Relaxed structures from a DFT study of one added water molecule (whole or as two hydroxyls) in amorphous Ga-Zn oxide (Ga:Zn = 1:2)

They can include metastable forms and reference structures, such as a clean host or a free molecule. Learned potentials proposed many of the starting structures, and made any amorphous part.

A periodic cell (Ga24H2O85Zn48), relaxed in r2SCAN:
159
Lattice="12.5407 0 0 0 12.5407 0 0 0 12.5407" pbc="T T T"
O 11.812 0.588 0.09
Zn 11.251 7.283 0.054
Zn 2.159 11.063 0.09
O 7.064 11.479 0.089
Ga 7.262 7.675 0.23
O 6.778 3.069 0.446
O 0.391 10.299 0.423
Zn 1.007 3.929 0.499
Ga 5.64 10.456 0.602
O 8.925 1.267 0.673
Ga 10.143 4.718 0.783
O 9.629 6.513 0.841
O 1.918 5.635 1.045
Ga 11.702 11.531 1.037
O 4.516 1.404 1.056
Zn 2.641 1.055 1.203
O 10.031 10.77 1.162
Ga 3.239 6.93 1.349
Zn 8.449 11.979 1.337
O 11.872 4.554 1.405
Zn 7.155 4.757 1.408
Zn 12.066 1.679 1.735
O 12.218 7.447 1.715
Zn 0.834 8.943 1.732
O 1.364 2.428 1.834
O 8.919 3.998 1.937
O 7.366 7.932 2.092
O 2.665 8.459 2.125
O 2.431 11.887 2.173
Ga 8.916 2.205 2.296
O 4.764 6.686 2.36
H 10.212 9.473 2.436
O 5.331 10.06 2.36
Ga 0.165 5.86 2.508
Zn 5.453 2.13 2.574
O 4.054 3.58 2.688
Zn 9.11 7.148 2.663
O 12.222 12.282 2.673
Ga 5.715 8.304 2.903
O 10.57 1.745 2.987
O 7.313 1.75 3.094
Zn 4.106 11.364 3.094
Ga 2.277 3.335 3.202
O 7.986 11.464 3.249
O 6.545 4.741 3.26
O 10.026 8.975 3.275
Ga 4.769 5.115 3.409
O 1.313 4.829 3.549
O 0.641 9.733 3.516
Ga 1.238 11.486 3.595
O 5.107 0.361 3.847
Zn 2.61 8.927 4.02
Ga 6.96 0.216 4.056
Ga 11.186 0.437 4.211
O 9.095 6.05 4.215
O 12.195 6.63 4.279
Zn 11.895 8.528 4.253
Ga 9.006 10.274 4.257
O 5.168 8.472 4.645
O 2.89 10.816 4.552
Ga 7.641 5.074 4.716
O 2.482 2.406 4.786
O 3.749 5.408 4.883
O 10.315 11.408 4.925
Zn 1.512 5.965 5.112
O 0.377 12.384 5.079
Zn 4.11 1.235 5.256
Zn 10.68 5.957 5.317
O 2.232 7.755 5.499
O 8.074 3.516 5.632
O 8.152 9.411 5.574
O 10.608 1.352 5.744
Zn 4.522 6.977 5.718
O 7.344 0.613 5.81
O 6.436 5.982 5.798
Zn 1.294 1.321 5.92
O 5.067 2.788 5.915
Zn 3.412 3.837 6.012
Zn 6.249 9.374 6.036
O 11.357 4.345 6.115
Zn 9.925 3.059 6.206
O 12.194 9.132 6.161
Zn 11.919 11.041 6.231
Zn 9.344 0.105 6.33
Ga 6.792 2.382 6.308
H 6.829 6.614 6.432
Zn 3.428 11.104 6.387
O 3.003 0.492 6.698
O 1.782 4.809 6.789
Ga 1.389 8.644 6.874
O 5.378 10.926 6.874
O 10.006 6.786 7.011
Zn 8.654 8.244 7.106
Ga 0.146 3.973 7.307
O 0.551 2.209 7.421
O 6.768 8.075 7.511
O 2.214 10.106 7.548
O 4.053 7.045 7.571
Zn 11.33 8.083 7.625
Zn 6.836 12.066 7.715
O 8.71 11.9 7.886
O 11.478 11.604 7.989
O 6.78 1.83 8.12
Zn 2.612 6.024 8.12
O 0.618 7.477 8.113
O 9.497 3.306 8.15
Zn 9.981 5.22 8.296
Zn 12.114 0.834 8.408
Ga 2.866 0.914 8.509
O 9.862 9.11 8.534
Ga 5.478 7.422 8.655
Zn 4.91 10.571 8.758
O 11.893 4.651 8.906
Ga 9.957 10.973 8.851
O 3.555 2.548 8.986
Ga 8.251 2.472 9.115
O 1.297 0.259 9.267
Zn 1.942 10.927 9.308
O 3.755 11.987 9.299
Zn 5.448 2.576 9.469
Zn 0.278 6.189 9.564
O 6.636 11.18 9.617
O 4.994 8.902 9.694
O 5.861 6.081 9.791
O 9.245 6.111 9.829
O 2.18 5.435 9.853
O 11.479 1.569 10.078
Zn 9.636 7.906 10.136
O 7.239 3.529 10.288
Zn 11.478 3.445 10.448
Zn 2.607 3.587 10.36
Zn 7.586 5.454 10.422
O 8.515 1.311 10.575
Zn 6.743 9.526 10.6
O 9.837 11.362 10.631
O 1.995 9.711 10.803
Zn 7.091 12.504 10.934
O 5.5 1.247 10.959
Zn 0.675 1.143 11.087
Zn 0.299 9.006 11.18
Zn 4.026 12.521 11.165
Zn 10.298 0.593 11.269
O 0.886 3.204 11.292
O 0.23 6.946 11.318
O 10.961 8.753 11.329
Zn 3.827 8.939 11.288
O 8.253 8.61 11.449
O 4.211 3.9 11.545
Zn 4.976 5.702 11.461
Zn 1.959 6.207 11.637
O 9.893 3.69 11.785
Ga 8.272 2.641 11.93
O 2.254 0.396 11.95
Zn 9.607 10.008 11.963
O 3.65 7.104 12.065
O 4.091 10.822 12.209
Ga 5.157 2.521 12.299
O 5.826 8.797 12.34
O 6.827 5.92 12.409

A periodic cell (Ga24H2O85Zn48), relaxed in HSE06:
159
Lattice="12.5407 0 0 0 12.5407 0 0 0 12.5407" pbc="T T T"
O 11.811 0.572 0.093
Zn 11.267 7.272 0.062
Zn 2.148 11.066 0.063
O 7.051 11.484 0.098
Ga 7.249 7.688 0.226
O 6.786 3.071 0.442
O 0.391 10.292 0.433
Zn 1.013 3.931 0.519
Ga 5.631 10.46 0.605
O 8.918 1.266 0.682
Ga 10.147 4.708 0.8
O 9.652 6.498 0.859
O 4.511 1.43 1.048
O 1.964 5.609 1.002
Ga 11.701 11.521 1.04
Zn 2.642 1.052 1.204
O 10.03 10.768 1.157
Ga 3.238 6.924 1.338
Zn 8.445 11.972 1.338
O 11.872 4.552 1.425
Zn 7.161 4.755 1.405
Zn 12.069 1.656 1.741
O 12.249 7.431 1.712
Zn 0.844 8.94 1.74
O 1.363 2.427 1.849
O 8.92 3.988 1.941
O 7.355 7.936 2.083
O 2.666 8.439 2.133
O 2.426 11.896 2.185
Ga 8.914 2.2 2.3
O 4.76 6.686 2.352
H 10.193 9.487 2.429
O 5.318 10.056 2.356
Ga 0.127 5.855 2.54
Zn 5.449 2.123 2.571
O 4.052 3.579 2.704
Zn 9.096 7.154 2.663
O 12.212 12.272 2.674
Ga 5.707 8.302 2.895
O 10.566 1.734 2.986
O 7.312 1.748 3.095
Zn 4.1 11.366 3.103
Ga 2.274 3.345 3.203
O 6.54 4.758 3.258
O 10.017 8.989 3.264
O 7.979 11.47 3.26
Ga 4.765 5.12 3.397
O 1.335 4.858 3.531
O 0.639 9.734 3.517
Ga 1.234 11.484 3.592
O 5.106 0.365 3.852
Zn 2.598 8.923 4.024
Ga 6.955 0.224 4.059
Ga 11.181 0.435 4.212
O 9.079 6.045 4.211
O 12.167 6.625 4.281
Zn 11.895 8.53 4.254
Ga 9.002 10.278 4.253
O 5.19 8.452 4.642
O 2.885 10.81 4.552
Ga 7.635 5.065 4.715
O 2.478 2.419 4.786
O 3.762 5.41 4.88
O 10.31 11.409 4.917
Zn 1.513 5.966 5.115
O 0.375 12.389 5.066
Zn 4.107 1.247 5.261
Zn 10.657 5.946 5.322
O 2.207 7.757 5.502
O 8.068 3.51 5.627
O 8.159 9.42 5.573
O 10.593 1.344 5.737
Zn 4.563 6.955 5.726
O 7.335 0.617 5.811
O 6.451 5.96 5.824
Zn 1.295 1.323 5.914
O 5.068 2.782 5.937
Zn 3.414 3.841 5.997
Zn 6.257 9.367 6.031
O 11.353 4.34 6.118
Zn 9.925 3.052 6.211
O 12.19 9.14 6.158
Zn 11.913 11.049 6.224
Zn 9.328 0.094 6.315
Ga 6.793 2.385 6.316
H 6.841 6.597 6.448
Zn 3.424 11.101 6.387
O 3 0.491 6.696
O 1.774 4.809 6.787
Ga 1.377 8.647 6.874
O 5.379 10.915 6.876
O 10.005 6.788 7.011
Zn 8.654 8.247 7.106
Ga 0.141 3.973 7.306
O 0.539 2.21 7.407
O 6.769 8.059 7.502
O 2.208 10.102 7.544
O 4.062 7.04 7.568
Zn 11.325 8.088 7.614
Zn 6.841 12.054 7.718
O 8.713 11.878 7.872
O 11.476 11.607 7.984
O 6.789 1.844 8.124
O 9.483 3.31 8.149
Zn 2.618 6.019 8.107
O 0.609 7.492 8.118
Zn 9.984 5.221 8.304
Zn 12.119 0.837 8.415
Ga 2.865 0.911 8.505
O 9.864 9.109 8.536
Ga 5.482 7.422 8.65
Zn 4.915 10.575 8.761
Ga 9.961 10.97 8.842
O 11.899 4.65 8.907
O 3.55 2.536 8.989
Ga 8.25 2.482 9.127
O 1.301 0.267 9.268
Zn 1.94 10.931 9.296
O 3.749 11.987 9.295
Zn 5.445 2.57 9.465
Zn 0.294 6.188 9.558
O 6.632 11.192 9.622
O 5.002 8.9 9.687
O 2.189 5.436 9.842
O 5.868 6.089 9.786
O 9.244 6.116 9.827
O 11.484 1.573 10.082
Zn 9.625 7.911 10.142
O 7.251 3.53 10.302
Zn 2.616 3.593 10.361
Zn 7.588 5.456 10.422
Zn 11.497 3.446 10.459
O 8.518 1.317 10.581
Zn 6.737 9.537 10.604
O 9.849 11.355 10.619
O 1.986 9.729 10.803
Zn 7.085 12.513 10.944
O 5.497 1.252 10.961
Zn 0.677 1.151 11.091
Zn 0.3 8.995 11.185
Zn 4.021 12.524 11.162
Zn 10.305 0.585 11.257
O 0.895 3.209 11.305
O 0.244 6.95 11.312
O 10.96 8.737 11.339
Zn 3.827 8.95 11.276
O 4.232 3.903 11.528
Zn 4.983 5.714 11.454
O 8.246 8.617 11.453
Zn 1.976 6.211 11.625
O 9.903 3.687 11.802
Ga 8.284 2.641 11.938
O 2.253 0.398 11.953
Zn 9.62 10.005 11.954
O 3.658 7.123 12.06
O 4.09 10.826 12.208
Ga 5.168 2.531 12.293
O 5.827 8.812 12.336
O 6.831 5.934 12.412

A periodic cell (Ga24H2O85Zn48), relaxed in r2SCAN:
159
Lattice="12.5407 0 0 0 12.5407 0 0 0 12.5407" pbc="T T T"
O 11.846 0.668 0.081
Zn 11.247 7.273 0.052
Zn 2.192 11.081 0.109
O 7.039 11.536 0.057
Ga 7.297 7.71 0.233
O 0.401 10.366 0.397
O 6.792 3.063 0.504
Zn 1.044 3.912 0.506
Ga 5.647 10.483 0.585
O 8.944 1.301 0.706
Ga 10.242 4.706 0.901
O 9.677 6.479 0.883
O 4.541 1.454 0.974
O 1.935 5.628 1.004
Ga 11.695 11.596 1.017
O 10.014 10.929 1.073
Zn 2.681 1.081 1.194
Ga 3.235 6.937 1.321
Zn 8.421 12.009 1.333
Zn 7.231 4.793 1.372
O 11.963 4.495 1.549
Zn 12.086 1.743 1.74
O 12.258 7.407 1.695
Zn 0.746 8.975 1.681
O 1.427 2.455 1.882
O 8.95 3.992 1.992
O 2.608 8.469 2.049
O 7.389 7.921 2.084
O 2.469 11.901 2.164
Ga 8.943 2.196 2.339
O 5.319 10.034 2.332
O 4.725 6.695 2.378
Zn 5.553 2.138 2.456
Ga 0.303 5.875 2.509
O 12.257 12.332 2.647
O 4.149 3.589 2.749
Zn 9.219 7.265 2.693
Ga 5.74 8.288 2.858
O 10.609 1.786 3.029
O 7.337 1.717 3.123
Zn 4.121 11.336 3.105
Ga 2.359 3.374 3.215
O 6.632 4.824 3.236
O 7.989 11.423 3.243
Ga 4.85 5.141 3.419
O 10.013 8.822 3.519
O 0.602 9.746 3.488
O 1.624 5.011 3.556
Ga 1.243 11.496 3.551
O 5.121 0.326 3.843
Zn 2.428 8.924 3.92
Ga 6.971 0.164 4.063
Ga 11.226 0.45 4.206
O 9.181 6.006 4.194
Zn 11.777 8.546 4.207
Ga 9.077 10.213 4.202
O 12.247 6.621 4.276
O 2.889 10.749 4.529
Ga 7.842 4.902 4.604
O 5.316 8.358 4.632
O 2.529 2.467 4.818
O 10.337 11.437 4.888
O 0.425 12.382 5.05
O 4.29 5.398 5.135
Zn 4.154 1.243 5.239
Zn 1.289 5.939 5.24
Zn 10.726 5.936 5.318
O 8.209 3.334 5.488
O 2.219 7.742 5.459
Zn 4.143 7.263 5.677
O 8.191 9.648 5.721
O 7.349 0.539 5.838
O 10.716 1.32 5.803
H 5.782 5.477 5.838
Zn 1.321 1.325 5.872
O 5.127 2.733 5.984
Zn 3.481 3.85 6.035
Zn 6.31 9.293 5.988
O 11.496 4.319 6.074
O 6.747 5.625 6.059
O 12.246 9.129 6.147
Zn 10.041 3.037 6.231
Zn 11.918 11.034 6.167
Zn 9.369 0.082 6.282
Ga 6.877 2.34 6.301
Zn 3.452 11.078 6.347
H 6.831 6.54 6.539
O 3.014 0.452 6.651
O 1.837 4.817 6.787
Ga 1.401 8.666 6.873
O 5.386 10.795 6.866
O 10.053 6.78 6.997
Zn 8.716 8.265 7.037
Ga 0.214 3.935 7.347
O 6.811 7.836 7.343
O 0.661 2.173 7.448
O 4.052 7.082 7.576
Zn 11.364 8.086 7.598
O 2.298 10.067 7.564
Zn 6.974 11.721 7.568
O 11.533 11.571 7.946
O 8.782 11.984 7.92
O 6.862 2.047 8.143
O 9.52 3.366 8.118
Zn 2.604 6.073 8.142
O 0.664 7.424 8.061
Zn 10.016 5.245 8.318
Zn 12.102 0.817 8.38
Ga 2.746 0.885 8.448
O 9.892 9.117 8.506
Ga 5.524 7.409 8.618
Zn 4.891 10.599 8.782
Ga 10.017 10.982 8.828
O 3.444 2.52 8.917
O 11.936 4.627 8.909
Zn 5.301 2.266 9.192
Ga 8.311 2.579 9.188
O 1.254 0.183 9.277
Zn 1.963 10.894 9.319
O 3.757 12.035 9.276
Zn 0.269 6.188 9.569
O 6.672 11.159 9.571
O 5.066 8.894 9.655
O 2.185 5.429 9.846
O 5.944 6.097 9.772
O 9.358 6.159 9.86
O 11.503 1.593 10.037
Zn 9.697 7.963 10.133
Zn 2.637 3.593 10.362
Zn 11.529 3.456 10.508
O 7.541 3.637 10.493
Zn 7.683 5.549 10.475
O 8.559 1.321 10.589
Zn 6.781 9.541 10.605
O 9.909 11.362 10.6
O 2.035 9.669 10.793
O 5.524 1.278 10.869
Zn 7.145 12.518 10.864
Zn 0.681 1.138 11.085
Zn 4.036 0.014 11.157
Zn 10.335 0.601 11.241
Zn 0.325 9.02 11.196
O 0.926 3.198 11.303
O 0.241 6.952 11.308
Zn 3.876 8.931 11.266
Zn 5.023 5.712 11.423
O 10.996 8.776 11.36
O 4.226 3.935 11.523
O 8.292 8.632 11.451
Zn 1.98 6.223 11.612
O 2.273 0.411 11.946
O 10.072 3.658 11.911
Ga 8.365 2.679 11.98
O 3.683 7.102 12.044
Zn 9.643 10.04 11.973
Ga 5.224 2.567 12.21
O 4.105 10.835 12.173
O 5.852 8.822 12.323
O 6.85 5.963 12.405

A periodic cell (Ga24H2O85Zn48), relaxed in HSE06:
159
Lattice="12.5407 0 0 0 12.5407 0 0 0 12.5407" pbc="T T T"
O 11.852 0.648 0.082
Zn 11.258 7.273 0.064
Zn 2.183 11.083 0.085
O 7.03 11.533 0.064
Ga 7.286 7.719 0.232
O 0.401 10.354 0.406
O 6.805 3.068 0.493
Zn 1.05 3.912 0.522
Ga 5.641 10.483 0.588
O 8.939 1.298 0.704
Ga 10.243 4.7 0.907
O 9.694 6.469 0.896
O 4.541 1.477 0.983
O 1.958 5.618 0.992
Ga 11.695 11.582 1.017
O 10.014 10.929 1.058
Zn 2.686 1.075 1.194
Ga 3.236 6.932 1.322
Zn 8.421 12 1.333
Zn 7.237 4.789 1.368
O 11.963 4.503 1.549
Zn 12.094 1.713 1.744
O 12.286 7.404 1.694
Zn 0.768 8.973 1.696
O 1.429 2.452 1.89
O 8.954 3.983 1.99
O 7.374 7.925 2.08
O 2.619 8.456 2.065
O 2.464 11.907 2.172
Ga 8.944 2.191 2.33
O 5.311 10.036 2.332
O 4.725 6.694 2.378
Zn 5.546 2.135 2.473
Ga 0.286 5.872 2.52
O 12.248 12.316 2.647
Zn 9.204 7.268 2.697
O 4.143 3.594 2.766
Ga 5.73 8.291 2.858
O 10.606 1.769 3.018
O 7.343 1.714 3.119
Zn 4.119 11.346 3.111
Ga 2.354 3.377 3.217
O 6.628 4.821 3.233
O 7.989 11.429 3.255
Ga 4.852 5.144 3.416
O 1.613 5.009 3.549
O 10.009 8.826 3.515
O 0.61 9.749 3.495
Ga 1.241 11.498 3.549
O 5.126 0.334 3.85
Zn 2.432 8.935 3.93
Ga 6.973 0.174 4.066
Ga 11.218 0.444 4.203
O 9.168 5.997 4.19
Zn 11.777 8.55 4.2
Ga 9.074 10.211 4.202
O 12.236 6.618 4.275
O 2.888 10.758 4.531
Ga 7.832 4.898 4.602
O 5.305 8.36 4.628
O 2.527 2.474 4.818
O 10.337 11.431 4.883
O 0.422 12.392 5.037
O 4.294 5.4 5.129
Zn 4.155 1.255 5.248
Zn 1.286 5.944 5.231
Zn 10.714 5.929 5.313
O 8.194 3.343 5.499
O 2.215 7.743 5.465
Zn 4.139 7.259 5.682
O 8.19 9.631 5.709
O 7.342 0.548 5.839
O 10.693 1.316 5.784
H 5.775 5.48 5.829
Zn 1.324 1.328 5.874
O 5.128 2.738 5.992
Zn 3.479 3.856 6.023
O 6.735 5.632 6.048
Zn 6.312 9.286 5.984
O 11.485 4.32 6.08
O 12.25 9.135 6.144
Zn 10.036 3.031 6.231
Zn 11.92 11.042 6.162
Zn 9.359 0.071 6.27
Ga 6.873 2.345 6.311
Zn 3.45 11.078 6.352
H 6.821 6.535 6.535
O 3.015 0.456 6.656
O 1.825 4.821 6.784
Ga 1.395 8.665 6.872
O 5.39 10.79 6.869
O 10.056 6.782 6.989
Zn 8.71 8.257 7.039
Ga 0.204 3.939 7.344
O 6.806 7.824 7.34
O 0.642 2.18 7.433
O 4.05 7.082 7.581
Zn 11.361 8.091 7.582
O 2.293 10.062 7.558
Zn 6.971 11.73 7.581
O 11.536 11.575 7.941
O 8.786 11.958 7.904
O 6.86 2.055 8.148
O 9.516 3.363 8.119
Zn 2.597 6.073 8.134
O 0.66 7.436 8.065
Zn 10.018 5.245 8.317
Zn 12.115 0.819 8.392
Ga 2.764 0.88 8.453
O 9.895 9.115 8.502
Ga 5.522 7.404 8.616
Zn 4.902 10.593 8.78
Ga 10.025 10.976 8.816
O 3.451 2.511 8.926
O 11.941 4.63 8.911
Zn 5.313 2.297 9.221
Ga 8.312 2.579 9.188
O 1.269 0.194 9.277
Zn 1.965 10.897 9.308
O 3.759 12.024 9.274
Zn 0.285 6.187 9.57
O 6.669 11.169 9.577
O 5.072 8.888 9.653
O 2.194 5.434 9.845
O 5.939 6.094 9.765
O 9.342 6.167 9.842
O 11.511 1.592 10.045
Zn 9.682 7.967 10.135
Zn 2.645 3.598 10.364
Zn 11.542 3.452 10.513
O 7.546 3.631 10.49
Zn 7.678 5.543 10.468
O 8.561 1.324 10.587
Zn 6.774 9.549 10.61
O 9.924 11.354 10.585
O 2.028 9.687 10.795
O 5.522 1.281 10.88
Zn 7.139 12.526 10.876
Zn 0.685 1.144 11.092
Zn 4.037 0.009 11.152
Zn 10.34 0.592 11.231
Zn 0.325 9.011 11.203
O 0.936 3.203 11.313
O 0.254 6.958 11.306
Zn 3.874 8.937 11.261
Zn 5.028 5.719 11.421
O 10.993 8.759 11.361
O 4.247 3.931 11.511
O 8.283 8.637 11.455
Zn 1.99 6.227 11.612
O 2.28 0.412 11.948
O 10.072 3.661 11.915
Ga 8.375 2.678 11.976
Zn 9.654 10.037 11.958
O 3.688 7.111 12.05
Ga 5.234 2.57 12.218
O 4.107 10.835 12.175
O 5.851 8.831 12.324
O 6.855 5.973 12.405
